Relaxed surfaces of AuCrO2 (R-3m)

Miller indices refer to the conventional cell with roughly a = 3.0 Å, c = 18.4 Å. A slab's termination, or an adsorbate's site, needn't be the most stable one. Unless it was free, the lattice is the bulk crystal's, which may come from another functional.

A (01-12) slab (10 Au, 10 Cr and 20 O atoms), relaxed in r2SCAN:
40
Lattice="3.0109 0 0 0 12.7165 0 0 0 25.4505" pbc="T T F"
O 0 10.79 7.25
O 0 4.432 7.25
Au 0 0.065 7.713
Au 0 6.424 7.713
Cr 1.505 3.368 7.788
Cr 1.505 9.726 7.788
O 0 2.074 8.232
O 0 8.432 8.232
O 1.505 3.649 9.685
O 1.505 10.007 9.685
Cr 0 2.453 10.206
Au 1.505 5.657 10.232
Cr 0 8.812 10.206
Au 1.505 12.016 10.232
O 1.505 1.293 10.783
O 1.505 7.652 10.783
O 0 2.926 12.149
O 0 9.284 12.149
Cr 1.505 1.753 12.725
Au 0 4.932 12.725
Cr 1.505 8.112 12.725
Au 0 11.291 12.725
O 0 0.581 13.302
O 0 6.939 13.302
O 1.505 2.213 14.667
O 1.505 8.571 14.667
Cr 0 1.053 15.245
Au 1.505 4.208 15.219
Cr 0 7.412 15.245
Au 1.505 10.566 15.219
O 1.505 6.216 15.765
O 1.505 12.574 15.765
O 0 1.433 17.218
O 0 7.791 17.218
Cr 1.505 0.139 17.662
Au 0 3.441 17.737
Cr 1.505 6.497 17.662
Au 0 9.799 17.737
O 0 5.433 18.201
O 0 11.791 18.2

A (01-15) slab (10 Au, 10 Cr and 20 O atoms, net moment 0.3 μB), relaxed in r2SCAN with the first 16 atoms held:
40
Lattice="3.0109 0 0 0 15.0057 0 0 0 26.113" pbc="T T F"
Au 1.505 1.461 11.391
Au 0 8.964 11.391
O 1.505 5.758 12.312
O 0 13.261 12.312
Cr 0 4.458 12.454
Cr 1.505 11.96 12.454
O 1.505 3.157 12.596
O 0 10.66 12.596
Au 1.505 7.454 13.517
Au 0 14.957 13.517
O 0 4.247 14.437
O 1.505 11.75 14.437
Cr 1.505 2.947 14.579
Cr 0 10.45 14.579
O 0 1.647 14.722
O 1.505 9.15 14.722
Au 1.505 4.092 7.905
O 1.505 8.789 8.17
O 1.505 6.274 8.342
Cr 0 7.593 8.361
Au 0 2.205 9.071
Au 1.505 10.492 9.273
O 0 7.27 10.232
Cr 1.505 5.926 10.338
O 1.505 14.727 10.282
O 1.505 12.203 10.444
Cr 0 13.546 10.429
O 0 4.717 10.539
Au 0 5.944 15.594
Au 1.505 13.438 15.638
O 0 10.211 16.522
Cr 0 1.312 16.602
O 1.505 2.671 16.582
O 0 7.661 16.715
Cr 1.505 9.038 16.722
O 1.505 0.132 16.762
Au 1.505 4.399 17.725
Cr 0 7.33 18.577
O 1.505 8.586 18.568
O 1.505 6.117 18.787
